Relaxed point defects in WAs2O7 (P3)

Each is one defect in a periodic cell, named by the atoms that it adds and removes. Nearby atoms may have rearranged, and its site needn't be the most stable one. Unless it was free, the lattice is the bulk crystal's, which may come from another functional.

One O vacancy (As16O55W8), relaxed in r2SCAN+U:
79
Lattice="5.0671 8.7765 0 5.0671 -8.7765 0 0 17.553 -13.3092" pbc="T T T"
O 5.574 10.25 -12.195
O 3.556 11.989 -12.195
O 6.071 12.867 -12.195
O 3.076 14.609 -12.157
O 6.055 16.373 -12.201
O 3.551 17.288 -12.201
O 8.612 17.301 -12.157
O 5.595 18.998 -12.201
O 3.513 20.749 -12.157
O 8.11 14.615 -12.133
O 1.001 16.386 -12.133
O 6.089 21.657 -12.133
As 2.553 16.092 -11.503
As 7.59 16.106 -11.503
As 5.059 20.461 -11.503
As 5.067 11.702 -11.332
O 2.605 16.098 -9.872
O 7.558 16.148 -9.872
O 5.038 20.413 -9.872
As 5.067 5.851 -8.81
As 2.461 10.141 -8.718
As 7.722 10.226 -8.718
As 5.018 14.739 -8.718
O 4.024 4.763 -7.851
O 6.531 5.491 -7.851
O 4.647 7.298 -7.851
O 4.042 9.918 -7.889
O 7.124 11.706 -7.889
O 4.035 13.481 -7.889
O 6.635 9.129 -7.79
O 2.055 11.63 -7.79
O 6.511 14.346 -7.79
O 1.53 9.06 -7.673
O 9.124 9.959 -7.673
O 4.548 16.087 -7.673
W 5.094 8.778 -6.833
W 2.522 13.141 -6.833
W 7.586 13.187 -6.833
W 5.067 0 -6.64
O 3.527 3.215 -5.668
O 8.12 5.835 -5.668
O 3.554 8.503 -5.668
O 6.082 4.122 -5.614
O 3.062 5.837 -5.614
O 6.058 7.594 -5.614
O 5.58 10.234 -5.635
O 3.539 11.992 -5.635
O 6.082 12.88 -5.635
O 5.573 1.465 -5.481
O 1.016 7.606 -5.481
O 8.613 8.482 -5.481
As 5.032 2.985 -4.895
As 2.603 7.314 -4.895
As 7.566 7.254 -4.895
As 5.067 11.702 -4.931
O 4.972 3.049 -3.277
O 7.541 7.17 -3.277
O 2.688 7.334 -3.277
O 5.067 11.702 -3.309
As 5.063 -2.937 -2.019
As 2.525 1.472 -2.019
As 7.613 1.465 -2.019
As 5.067 5.851 -1.964
O 4.055 -4.063 -1.078
O 6.55 -3.219 -1.066
O 4.574 -1.482 -1.094
O 1.537 0.325 -1.066
O 6.597 0.314 -1.094
O 4.03 1.168 -1.094
O 9.092 1.155 -1.078
O 2.055 2.908 -1.078
O 7.113 2.894 -1.066
O 4.045 4.729 -1.016
O 6.549 5.527 -1.016
O 4.607 7.297 -1.016
W 5.067 0 -0.091
W 7.565 -4.394 -0.037
W 0.013 0.033 -0.037
W 7.623 4.36 -0.037
